Relaxed surfaces of LaSb (Fm-3m)

Miller indices refer to the conventional cell with roughly a = 6.5 Å. A slab's termination, or an adsorbate's site, needn't be the most stable one. Unless it was free, the lattice is the bulk crystal's, which may come from another functional.

A (100) slab (3 La and 3 Sb atoms), relaxed in RPBE:
6
Lattice="4.6749 0 0 0 4.6749 0 0 0 22.2514" pbc="T T F"
Sb 2.337 2.337 7.789
La 0 0 7.925
Sb 0 0 11.126
La 2.337 2.337 11.126
La 0 0 14.326
Sb 2.337 2.337 14.462

A (100) slab with O added as an adsorbate (6 La, 1 O and 6 Sb atoms), relaxed in RPBE with the first 8 atoms held:
13
Lattice="4.6749 4.6749 0 -4.6749 4.6749 0 0 0 22.2514" pbc="T T F"
Sb -2.337 2.337 6.539
Sb 2.337 2.337 6.539
La 0 0 6.675
La 0 4.675 6.675
Sb 0 0 9.876
La -2.337 2.337 9.876
La 2.337 2.337 9.876
Sb 0 4.675 9.876
Sb 2.337 6.692 13.144
La -4.328 4.752 13.165
La -0.347 4.752 13.165
Sb 2.337 2.871 13.305
O -2.337 5.462 13.984

A (100) slab with O added as an adsorbate (6 La, 1 O and 6 Sb atoms), relaxed in RPBE with the first 8 atoms held:
13
Lattice="4.6749 4.6749 0 -4.6749 4.6749 0 0 0 22.2514" pbc="T T F"
Sb -2.337 2.337 6.539
Sb 2.337 2.337 6.539
La 0 0 6.675
La 0 4.675 6.675
Sb 0 0 9.876
La -2.337 2.337 9.876
La 2.337 2.337 9.876
Sb 0 4.675 9.876
La 0 0.45 13.203
La 0 4.248 13.199
Sb -1.593 7.023 13.253
Sb 1.593 7.023 13.253
O 0 2.35 14.179

A (100) slab (6 La and 6 Sb atoms), relaxed in RPBE with the first 8 atoms held:
12
Lattice="4.6749 4.6749 0 -4.6749 4.6749 0 0 0 22.2514" pbc="T T F"
Sb -2.337 2.337 6.539
Sb 2.337 2.337 6.539
La 0 0 6.675
La 0 4.675 6.675
Sb 0 0 9.876
La -2.337 2.337 9.876
La 2.337 2.337 9.876
Sb 0 4.675 9.876
La 0 0.004 13.075
La 0 4.679 13.075
Sb -2.337 2.344 13.211
Sb 2.337 2.347 13.213
